Relaxed structures from a DFT study of an O vacancy near the interface of amorphous HfO2 on amorphous In3GaZn2O8

They can include metastable forms and reference structures, such as a clean host or a free molecule. Learned potentials proposed many of the starting structures, and made any amorphous part.

A reaction's end (Ga10H2Hf40In30O159Zn20, charge +2), relaxed in r2SCAN:
261
Lattice="11 0 0 0 11 0 0 0 26.6804" pbc="T T T"
H 7.677 1.943 0.328
O 4.357 5.716 0.285
In 1.652 9.269 0.253
H 7.724 1.192 0.446
O 4.572 0.115 0.635
Ga 0.866 4.145 0.742
O 3.406 8.258 0.659
O 10.536 5.473 0.952
In 9.85 1.897 1.137
O 0.259 7.9 1.142
O 7.576 10.134 1.117
Zn 4.935 1.919 1.175
O 7.013 5.216 1.397
Zn 6.796 7.235 1.435
O 8.724 7.419 1.578
In 9.595 9.439 1.719
O 0.711 10.328 1.886
O 0.64 2.723 2.005
O 1.947 5.107 1.975
In 3.639 6.509 2.044
In 4.691 9.519 1.956
In 8.867 5.323 2.341
Ga 0.693 6.502 2.369
O 9.257 0.46 2.53
In 1.806 1.025 2.46
Zn 5.923 4.09 2.483
Zn 7.229 0.384 2.554
O 3.538 2.198 2.579
O 6.388 2.233 2.574
O 5.335 7.643 2.731
O 9.144 3.251 2.779
O 3.078 10.411 3.12
O 2.091 7.381 3.212
Zn 3.028 3.889 3.364
O 4.614 5.063 3.441
O 5.753 10.602 3.542
O 10.5 5.948 3.669
In 1.46 9.219 3.754
Zn 4.315 0.858 3.921
O 10.217 9.118 3.853
Zn 7.765 2.521 4.013
In 10.971 3.556 4.056
O 7.868 5.628 4.238
O 0.647 1.336 4.314
In 9.906 0.132 4.58
In 5.719 6.599 4.666
In 9.201 7.4 4.677
O 1.844 4.018 4.834
O 7.243 8.109 4.822
O 7.939 0.692 4.915
In 6.6 9.917 5.395
O 3.475 1.355 5.526
O 7.019 3.116 5.708
O 9.73 3.667 5.667
O 3.798 6.939 5.66
O 1.798 9.278 5.794
Ga 8.032 4.692 5.895
In 1.523 1.17 6.288
In 2.598 5.306 6.295
O 6.285 5.548 6.373
O 4.712 9.723 6.363
O 10.646 0.048 6.536
Ga 3.324 8.48 6.549
O 9.852 7.963 6.553
Zn 5.469 3.596 6.909
Ga 4.229 0.423 6.955
In 7.598 1.446 6.988
Zn 0.292 9.161 7.027
O 7.474 10.367 7.223
O 5.545 1.578 7.436
O 3.809 4.253 7.544
O 8.794 5.332 7.472
O 0.97 5.558 7.493
In 10.552 3.991 7.698
O 2.696 0.294 7.925
O 0.837 2.276 7.949
Ga 9.123 7.071 7.956
O 9.069 2.331 8.089
Zn 6.339 6.074 8.199
O 2.83 8.087 8.28
In 10.286 0.58 8.587
O 6.328 4.084 8.805
O 7.514 7.573 8.753
O 0.479 9.77 8.88
Zn 1.454 6.729 9.009
In 7.013 9.679 9.116
O 10.397 7.035 9.292
Zn 2.113 1.945 9.391
Zn 5.411 1.305 9.46
In 2.62 9.784 9.548
In 4.316 4.455 9.604
O 4.958 10.373 9.6
O 7.283 1.203 9.698
O 9.041 10.03 9.745
In 8.008 3.366 9.768
O 10.042 4.243 9.811
O 3.978 2.434 9.899
O 5.276 6.421 9.855
O 2.647 5.654 10.249
Ga 10.499 8.8 10.277
O 10.428 1.203 10.533
O 1.327 8.025 10.715
O 2.317 0.449 10.76
Ga 9.803 5.911 10.788
In 7.014 7.066 11.027
In 3.77 7.193 11.131
O 1.658 2.954 11.211
O 8.007 5.257 11.169
O 6.637 9.09 11.178
In 8.518 0.566 11.258
O 9.165 7.66 11.35
In 10.608 3.033 11.599
O 3.532 9.151 11.621
Ga 5.142 10.116 11.582
Zn 0.76 0.379 11.847
O 8.497 2.687 11.775
In 3.574 1.905 11.949
O 4.077 4.073 12.081
In 2.045 4.787 12.113
O 10.809 9.692 12.095
O 5.45 0.875 12.238
O 10.883 5.243 12.18
O 5.409 6.767 12.566
In 1.369 8.363 12.797
Zn 8.071 4.216 12.899
O 8.071 10.684 13.04
In 9.145 8.791 13.122
O 10.842 1.505 13.161
O 2.615 6.598 13.194
Ga 5.013 5.093 13.254
O 2.652 0.983 13.605
O 5.22 9.832 13.681
O 6.424 4.09 13.799
O 10.737 7.513 13.885
O 1.255 3.933 13.964
Zn 5.891 8.034 14.032
O 7.742 7.682 14.079
Hf 6.394 0.38 14.218
O 9.226 4.593 14.399
Hf 0.001 5.597 14.367
Zn 3.411 10.348 14.37
Zn 9.815 0.709 14.675
Hf 1.212 2.034 14.68
O 2.257 8.764 14.71
O 4.351 5.274 14.998
O 5.242 1.913 15.085
Hf 3.193 6.969 15.325
O 8.131 0.365 15.4
O 0.541 10.96 15.389
Zn 8.309 6.694 15.569
O 10.453 2.406 15.666
O 4.926 7.971 15.723
Hf 5.853 3.876 15.758
O 1.529 5.918 15.814
O 2.516 2.348 16.217
O 5.878 10.713 16.179
O 10.031 5.936 16.252
O 7.522 2.767 16.35
Hf 9.274 3.847 16.396
O 7.004 5.403 16.395
O 3.184 10.65 16.363
Hf 1.373 9.722 16.651
Hf 4.377 1.185 16.805
O 7.685 7.913 17.06
Hf 7.866 0.886 17.302
O 2.567 7.783 17.309
O 10.869 8.249 17.327
Hf 5.89 8.921 17.271
O 4.685 3.43 17.371
O 0.2 4.094 17.557
Hf 0.663 6.359 17.621
O 9.597 10.646 17.646
Hf 2.069 3.272 17.902
O 8.697 4.605 18.203
O 5.971 1.256 18.252
O 9.273 2.025 18.271
Hf 9.123 8.775 18.308
Hf 7.119 5.955 18.366
O 5.35 7.262 18.401
O 7.321 10.043 18.497
O 1.402 10.588 18.507
O 3.401 1.82 18.661
O 2.242 5.16 18.697
O 4.675 9.751 18.773
O 0.911 2.083 19.066
Hf 3.552 8.029 19.176
Hf 10.54 0.492 19.264
Hf 5.223 2.935 19.393
Hf 10.142 3.627 19.384
O 6.187 4.663 19.483
O 10.739 5.838 19.492
O 8.398 7.138 19.455
O 1.515 7.691 19.755
O 10.166 9.354 19.943
Hf 2.622 0.536 20.067
Hf 6.241 10.947 20.122
O 6.831 2.155 20.419
Hf 1.584 5.739 20.611
O 3.709 6.579 20.586
O 4.567 1.023 20.74
O 9.913 1.919 20.697
O 8.807 4.455 20.707
O 2.984 9.575 20.77
O 0.753 0.092 21.006
O 0.569 3.963 21.009
O 8.002 10.821 21.034
O 4.303 3.667 21.091
Hf 9.374 6.326 21.105
Hf 0.786 9.009 21.214
O 5.862 9.552 21.647
O 2.325 1.878 21.656
Hf 7.481 3.433 21.761
O 0.168 6.959 21.891
O 8.038 7.551 22.012
Hf 0.365 2.118 22.052
Hf 4.431 5.49 22.154
O 6.459 5.116 22.355
O 2.325 5.62 22.503
Hf 8.001 9.499 22.457
Hf 4.081 2.169 22.627
Hf 4.08 9.191 22.642
O 10.095 9.35 22.759
O 2.033 8.576 22.877
O 8.966 5.394 23.04
O 6.177 2.257 23.079
O 8.82 2.66 23.137
O 4.155 0.129 23.202
O 4.799 7.294 23.212
O 4.115 4.056 23.599
O 0.485 0.677 23.692
Hf 7.306 6.485 23.718
O 0.365 3.225 23.809
Hf 1.382 6.86 23.787
O 7.136 8.496 24.182
O 8.442 10.845 24.185
Hf 7.468 1.704 24.407
Hf 9.691 4.207 24.525
O 3.174 1.955 24.594
Hf 10.427 10.18 24.573
O 4.01 9.214 24.806
O 10.975 5.866 24.904
O 5.822 5.78 24.981
O 2.831 6.279 25.03
O 0.542 8.459 25.203
Hf 4.025 0.192 25.294
O 6.181 0.337 25.277
Hf 1.065 1.864 25.275
O 8.008 3.328 25.459
O 8.451 6.08 25.465
Hf 4.521 7.325 25.521
Hf 3.82 4.255 25.565
Hf 7.226 9.662 25.865
O 2.096 0.122 26.047
O 9.226 9.031 26.04
O 10.494 0.637 26.148
O 10.584 3.192 26.266
O 2.132 3.476 26.288
Zn 6.748 4.605 26.267
Hf 10.032 7.088 26.281
O 5.255 3.143 26.411
O 6.008 8.266 26.661

A reaction's end (Ga10H2Hf40In30O159Zn20, charge +2), relaxed in r2SCAN:
261
Lattice="11 0 0 0 11 0 0 0 26.6804" pbc="T T T"
H 8.078 1.334 0.059
O 4.436 5.609 0.321
In 1.819 9.173 0.273
O 4.079 0.2 0.566
O 3.61 8.246 0.636
Ga 0.874 4.126 0.729
O 10.513 5.481 0.931
In 9.616 1.949 0.961
Zn 4.847 1.898 1.111
O 0.395 7.86 1.149
O 6.847 9.945 1.182
O 7.009 5.486 1.555
Zn 6.897 7.622 1.562
O 8.83 7.544 1.655
In 9.863 9.424 1.749
O 0.876 10.3 1.832
O 1.979 5.116 1.926
O 0.538 2.708 1.959
In 3.745 6.533 2.046
In 4.768 9.692 1.966
O 9.202 0.326 2.397
Zn 7.223 0.416 2.391
In 1.798 1.074 2.415
O 6.39 2.296 2.359
Zn 5.939 4.152 2.385
In 8.898 5.367 2.379
Ga 0.773 6.492 2.397
O 3.529 2.27 2.562
O 9.088 3.258 2.762
O 5.34 7.763 2.769
O 2.186 7.394 3.197
O 3.126 10.49 3.174
Zn 3.038 3.959 3.36
O 4.658 5.095 3.439
O 5.769 10.81 3.591
O 10.549 5.975 3.668
In 1.6 9.229 3.815
Zn 7.674 2.525 3.94
O 10.375 9.149 3.89
Zn 4.285 0.975 3.963
In 10.952 3.525 4.021
O 0.648 1.341 4.284
O 7.936 5.712 4.28
In 9.914 0.149 4.539
In 5.766 6.66 4.661
In 9.247 7.457 4.671
O 1.823 4.065 4.8
O 7.29 8.207 4.751
O 7.99 0.767 4.887
In 6.608 9.994 5.368
O 3.452 1.432 5.572
O 7.006 3.162 5.651
O 9.755 3.701 5.665
O 3.83 6.97 5.68
Ga 8.059 4.715 5.885
O 1.842 9.279 5.855
In 1.507 1.196 6.298
In 2.595 5.337 6.275
O 6.305 5.588 6.36
O 4.732 9.766 6.375
O 10.649 0.073 6.52
O 9.854 7.995 6.561
Ga 3.375 8.495 6.608
In 7.611 1.501 6.947
Zn 5.47 3.638 6.888
Ga 4.229 0.462 6.972
Zn 0.294 9.19 7.029
O 7.494 10.421 7.197
O 5.559 1.62 7.417
O 3.809 4.29 7.526
O 8.794 5.352 7.479
O 0.977 5.597 7.487
In 10.559 4.028 7.697
O 2.692 0.322 7.934
O 0.827 2.306 7.952
Ga 9.112 7.097 7.955
O 9.064 2.367 8.078
Zn 6.329 6.103 8.188
O 2.869 8.102 8.335
In 10.269 0.603 8.58
O 7.5 7.613 8.738
O 6.318 4.111 8.789
O 0.475 9.794 8.883
Zn 1.444 6.755 9.014
In 7.01 9.73 9.094
O 10.384 7.064 9.293
Zn 2.094 1.975 9.4
Zn 5.414 1.359 9.452
In 4.3 4.482 9.59
In 2.61 9.825 9.556
O 4.963 10.421 9.578
O 7.282 1.228 9.693
O 9.034 10.06 9.736
In 8.002 3.399 9.753
O 10.036 4.275 9.811
O 5.262 6.444 9.839
O 3.965 2.464 9.898
O 2.629 5.671 10.252
Ga 10.485 8.828 10.279
O 10.42 1.23 10.526
O 1.31 8.041 10.727
O 2.299 0.483 10.768
Ga 9.785 5.941 10.79
In 6.994 7.101 11.01
In 3.746 7.225 11.099
O 1.637 2.985 11.21
O 7.986 5.291 11.158
O 6.63 9.128 11.169
In 8.511 0.599 11.257
O 9.145 7.691 11.349
In 10.589 3.061 11.6
O 3.531 9.182 11.595
Ga 5.134 10.154 11.559
O 8.478 2.722 11.759
Zn 0.744 0.406 11.863
In 3.55 1.937 11.956
O 4.044 4.096 12.089
In 2.018 4.814 12.123
O 10.786 9.716 12.097
O 5.424 0.905 12.233
O 10.858 5.276 12.186
O 5.377 6.787 12.548
In 1.322 8.364 12.807
Zn 8.034 4.243 12.886
O 8.056 10.731 13.043
In 9.111 8.823 13.122
O 10.788 1.529 13.158
O 2.575 6.614 13.213
Ga 4.985 5.118 13.255
O 2.585 1.009 13.592
O 5.182 9.865 13.685
O 6.385 4.087 13.78
O 10.689 7.533 13.902
O 1.199 3.944 13.967
Zn 5.845 8.06 14.003
O 7.7 7.729 14.087
Hf 6.355 0.405 14.223
O 9.178 4.618 14.399
Hf 10.954 5.611 14.377
Zn 3.36 10.379 14.352
Zn 9.741 0.727 14.657
Hf 1.149 2.047 14.692
O 2.216 8.777 14.709
O 4.318 5.289 15.001
O 5.179 1.914 15.075
Hf 3.139 6.972 15.334
O 8.079 0.339 15.42
O 0.454 10.958 15.38
Zn 8.27 6.724 15.564
O 10.377 2.419 15.669
Hf 5.813 3.864 15.744
O 4.88 7.982 15.695
O 1.471 5.929 15.832
O 2.434 2.386 16.234
O 5.835 10.75 16.197
O 9.976 5.948 16.271
O 3.088 10.713 16.321
O 7.476 2.747 16.351
Hf 9.205 3.87 16.397
O 6.984 5.394 16.366
Hf 1.319 9.729 16.628
Hf 4.333 1.197 16.832
O 7.627 7.912 17.078
Hf 5.811 8.933 17.236
Hf 7.792 0.864 17.322
O 4.676 3.377 17.342
O 2.512 7.804 17.313
O 10.791 8.26 17.387
O 0.105 4.076 17.586
Hf 0.611 6.382 17.645
O 9.506 10.616 17.699
Hf 1.973 3.272 17.929
O 8.594 4.577 18.227
O 5.944 1.252 18.309
O 9.194 1.99 18.327
Hf 7.044 5.975 18.337
O 5.279 7.33 18.403
Hf 9.038 8.746 18.365
O 7.238 10.005 18.535
O 1.286 10.597 18.482
O 4.495 9.848 18.603
O 3.338 1.843 18.662
O 2.177 5.157 18.693
O 0.828 2.073 19.122
Hf 3.513 8.08 19.209
Hf 10.465 0.488 19.273
Hf 5.216 2.954 19.41
Hf 10.021 3.606 19.406
O 5.982 4.763 19.383
O 10.652 5.821 19.492
O 8.333 7.095 19.477
O 1.427 7.667 19.722
Hf 2.542 0.531 20.021
O 9.955 9.378 20.113
Hf 6.04 10.779 20.104
O 6.756 2.31 20.558
Hf 1.525 5.737 20.608
O 3.622 6.611 20.625
O 4.508 0.997 20.712
O 2.812 9.576 20.727
O 9.796 1.882 20.793
O 8.72 4.384 20.768
O 0.688 0.081 20.982
O 0.504 3.967 20.977
O 4.203 3.644 21.068
Hf 9.319 6.247 21.097
O 5.375 9.173 21.089
Hf 0.763 8.995 21.226
O 7.616 10.777 21.312
O 2.3 1.846 21.615
O 0.111 6.902 21.902
Hf 0.368 2.127 21.996
Hf 7.486 3.362 22.009
O 8.097 7.573 22.011
Hf 4.397 5.426 22.097
O 6.411 5.098 22.303
O 2.284 5.573 22.49
Hf 4.043 9.067 22.547
Hf 8.401 9.494 22.494
Hf 4.067 2.109 22.582
O 2.046 8.469 22.847
O 10.378 9.346 22.885
O 4.22 0.016 23.101
O 8.798 5.314 23.082
O 4.957 7.241 23.198
O 6.033 2.367 23.293
O 0.406 0.779 23.614
O 8.57 2.565 23.616
O 3.991 4.025 23.563
Hf 7.182 6.59 23.633
O 0.273 3.273 23.735
Hf 1.354 6.775 23.789
H 8.819 0.81 23.881
O 7.272 8.71 24.039
O 8.716 10.887 24.226
O 3.086 1.825 24.498
Hf 9.607 4.213 24.595
O 4.061 9.099 24.744
Hf 10.802 10.213 24.752
O 5.764 5.65 24.917
O 10.923 5.831 24.91
Hf 6.93 2.155 25.046
O 2.86 6.219 25.024
Hf 3.924 0.066 25.169
Hf 1.044 1.981 25.162
O 6.116 0.263 25.335
O 0.567 8.297 25.259
O 8.399 6.418 25.406
Hf 3.886 4.266 25.521
Hf 4.556 7.291 25.522
O 1.887 10.675 25.488
O 7.99 3.727 25.796
Hf 7.306 9.691 25.849
O 5.315 2.887 26.129
O 10.738 0.728 26.197
O 10.621 3.252 26.207
O 9.339 9.233 26.224
O 2.201 3.459 26.28
Hf 10.08 7.113 26.297
Zn 6.958 5.267 26.371
O 6.273 8.013 26.36

A reaction's end (Ga10H2Hf40In30O159Zn20, charge +2), relaxed in r2SCAN:
261
Lattice="11 0 0 0 11 0 0 0 26.6804" pbc="T T T"
In 1.633 9.238 0.243
H 7.744 1.923 0.263
O 4.343 5.743 0.307
H 7.77 1.175 0.412
O 4.672 0.14 0.649
O 3.398 8.264 0.662
Ga 0.843 4.15 0.757
O 10.502 5.455 0.957
O 0.248 7.869 1.127
O 7.55 10.13 1.132
In 9.88 1.87 1.16
Zn 5.065 1.955 1.174
O 7.015 5.199 1.413
Zn 6.78 7.202 1.422
O 8.707 7.416 1.54
In 9.571 9.433 1.735
In 2.005 0.95 1.911
O 0.717 2.639 1.942
In 4.75 9.506 1.93
O 0.662 10.305 1.855
O 1.915 5.117 1.994
In 3.612 6.517 2.08
In 8.876 5.308 2.369
Ga 0.679 6.522 2.404
O 9.23 0.455 2.53
O 3.594 2.198 2.511
O 6.49 2.286 2.539
Zn 7.218 0.395 2.579
Zn 5.944 4.12 2.577
O 5.337 7.629 2.731
O 9.223 3.24 2.792
O 3.074 10.42 2.979
O 2.071 7.44 3.212
Zn 3.014 3.836 3.338
O 4.582 5.063 3.466
O 5.724 10.623 3.548
O 10.459 6.015 3.678
In 1.443 9.311 3.715
Zn 4.207 0.825 3.9
O 10.194 9.13 3.852
Zn 7.82 2.528 4.029
In 0.018 3.401 4.074
O 7.824 5.61 4.229
O 0.628 1.306 4.331
In 9.902 0.135 4.584
In 5.707 6.604 4.68
In 9.191 7.416 4.691
O 1.847 4.033 4.807
O 7.232 8.112 4.827
O 7.929 0.69 4.916
In 6.581 9.926 5.389
O 3.457 1.352 5.528
O 9.727 3.669 5.649
O 7.016 3.116 5.705
O 3.776 6.95 5.651
O 1.787 9.344 5.766
Ga 8.029 4.691 5.891
In 1.499 1.114 6.277
In 2.586 5.304 6.282
O 6.278 5.55 6.381
O 4.693 9.728 6.353
Ga 3.294 8.496 6.525
O 10.601 0.02 6.56
O 9.849 7.959 6.568
Zn 5.463 3.599 6.907
Ga 4.22 0.431 6.951
In 7.586 1.442 6.987
Zn 0.288 9.159 7.028
O 7.443 10.366 7.224
O 5.534 1.584 7.439
O 3.804 4.265 7.538
O 8.79 5.325 7.47
O 0.963 5.542 7.493
In 10.544 3.976 7.688
O 2.692 0.288 7.931
O 0.821 2.254 7.941
Ga 9.116 7.062 7.963
O 9.051 2.331 8.092
Zn 6.325 6.074 8.205
O 2.786 8.094 8.25
In 10.272 0.577 8.592
O 6.314 4.087 8.811
O 7.506 7.566 8.762
O 0.469 9.766 8.889
Zn 1.442 6.72 9.002
In 7.001 9.674 9.119
O 10.39 7.028 9.299
Zn 2.103 1.934 9.379
Zn 5.396 1.302 9.459
In 2.607 9.779 9.547
In 4.299 4.455 9.598
O 4.945 10.368 9.607
O 7.267 1.2 9.705
In 7.994 3.363 9.769
O 10.029 4.239 9.812
O 9.026 10.025 9.752
O 3.963 2.433 9.899
O 5.257 6.426 9.858
O 2.633 5.651 10.252
Ga 10.489 8.795 10.279
O 10.41 1.197 10.54
O 1.323 8.019 10.72
O 2.303 0.445 10.763
Ga 9.79 5.905 10.791
In 6.999 7.063 11.028
In 3.752 7.19 11.139
O 1.643 2.949 11.213
O 7.993 5.254 11.174
O 6.627 9.088 11.186
In 8.5 0.561 11.262
O 9.153 7.654 11.354
In 10.593 3.029 11.596
O 3.52 9.149 11.63
Ga 5.13 10.113 11.584
Zn 0.744 0.375 11.846
O 8.482 2.684 11.779
In 3.555 1.901 11.947
O 4.06 4.068 12.089
In 2.028 4.783 12.115
O 10.796 9.688 12.099
O 5.434 0.873 12.246
O 10.867 5.239 12.187
O 5.393 6.763 12.572
In 1.353 8.359 12.801
Zn 8.057 4.213 12.902
O 8.057 10.683 13.049
In 9.129 8.787 13.123
O 10.83 1.504 13.166
O 2.597 6.595 13.204
Ga 4.997 5.089 13.258
O 2.64 0.984 13.613
O 5.205 9.829 13.69
O 6.412 4.093 13.81
O 10.722 7.51 13.891
O 1.241 3.933 13.971
Zn 5.874 8.031 14.037
O 7.726 7.683 14.089
Hf 6.376 0.38 14.22
O 9.206 4.593 14.409
Hf 10.983 5.593 14.371
Zn 3.395 10.345 14.372
Zn 9.797 0.713 14.677
Hf 1.197 2.035 14.682
O 2.239 8.763 14.718
O 4.333 5.272 15.004
O 5.226 1.916 15.094
Hf 3.174 6.964 15.33
O 8.111 0.377 15.404
O 0.522 10.961 15.397
Zn 8.288 6.693 15.577
O 10.44 2.41 15.673
O 4.906 7.968 15.73
Hf 5.835 3.88 15.765
O 1.51 5.916 15.825
O 2.501 2.355 16.222
O 5.861 10.714 16.187
O 10.011 5.937 16.261
O 7.503 2.773 16.363
Hf 9.257 3.847 16.405
O 6.981 5.407 16.41
O 3.166 10.652 16.368
Hf 1.356 9.72 16.652
Hf 4.356 1.189 16.807
O 7.661 7.914 17.067
Hf 7.84 0.889 17.306
O 2.548 7.782 17.32
O 10.847 8.252 17.333
Hf 5.866 8.921 17.275
O 4.672 3.445 17.387
O 0.176 4.098 17.57
Hf 0.639 6.362 17.627
O 9.57 10.649 17.648
Hf 2.045 3.278 17.906
O 8.677 4.608 18.215
O 5.942 1.258 18.258
O 9.252 2.028 18.277
Hf 9.098 8.78 18.31
Hf 7.095 5.952 18.382
O 5.327 7.258 18.414
O 7.295 10.045 18.502
O 1.38 10.587 18.511
O 3.378 1.828 18.664
O 2.218 5.163 18.708
O 4.65 9.749 18.78
O 0.892 2.083 19.068
Hf 3.531 8.027 19.184
Hf 10.516 0.496 19.263
Hf 5.195 2.936 19.403
Hf 10.117 3.631 19.395
O 6.194 4.651 19.524
O 10.715 5.843 19.505
O 8.37 7.143 19.464
O 1.494 7.697 19.765
O 10.141 9.362 19.942
Hf 2.596 0.542 20.063
Hf 6.21 10.949 20.123
O 6.805 2.151 20.422
Hf 1.556 5.745 20.62
O 3.681 6.576 20.6
O 4.538 1.032 20.744
O 9.895 1.918 20.702
O 8.795 4.462 20.73
O 2.962 9.586 20.781
O 0.729 0.099 21.011
O 0.554 3.958 21.015
O 7.971 10.822 21.035
O 4.289 3.683 21.11
Hf 9.343 6.342 21.118
Hf 0.756 9.018 21.216
O 2.302 1.885 21.65
Hf 7.419 3.466 21.744
O 5.826 9.561 21.656
O 0.137 6.972 21.898
Hf 0.347 2.12 22.05
O 8.002 7.568 22.025
Hf 4.39 5.509 22.184
O 6.418 5.154 22.37
O 2.285 5.634 22.521
Hf 7.955 9.513 22.465
Hf 4.046 2.177 22.638
Hf 4.036 9.225 22.655
O 10.056 9.365 22.754
O 1.996 8.595 22.88
O 6.135 2.292 23.075
O 8.768 2.692 23.124
O 8.933 5.424 23.052
O 4.167 0.148 23.228
O 4.732 7.335 23.24
O 4.062 4.063 23.616
O 0.521 0.661 23.72
Hf 7.273 6.505 23.736
O 0.317 3.228 23.805
Hf 1.35 6.882 23.796
O 7.086 8.517 24.197
O 8.411 10.872 24.189
Hf 7.433 1.736 24.393
Hf 9.65 4.227 24.53
O 3.103 1.923 24.581
Hf 10.386 10.194 24.567
O 10.934 5.896 24.908
O 3.899 9.265 24.858
O 5.774 5.802 24.989
O 2.794 6.311 25.051
O 6.149 0.348 25.249
O 0.54 8.514 25.206
Hf 4.036 0.232 25.333
Hf 1.032 1.907 25.273
O 7.977 3.345 25.456
O 8.407 6.075 25.479
Hf 4.477 7.362 25.542
Hf 3.808 4.301 25.583
Hf 7.206 9.684 25.878
O 9.197 9.035 26.024
O 10.518 0.627 26.139
O 10.552 3.194 26.265
O 2.108 3.524 26.268
Zn 6.722 4.622 26.278
Hf 9.986 7.088 26.309
O 2.167 0.31 26.388
O 5.241 3.136 26.352
O 5.981 8.289 26.675
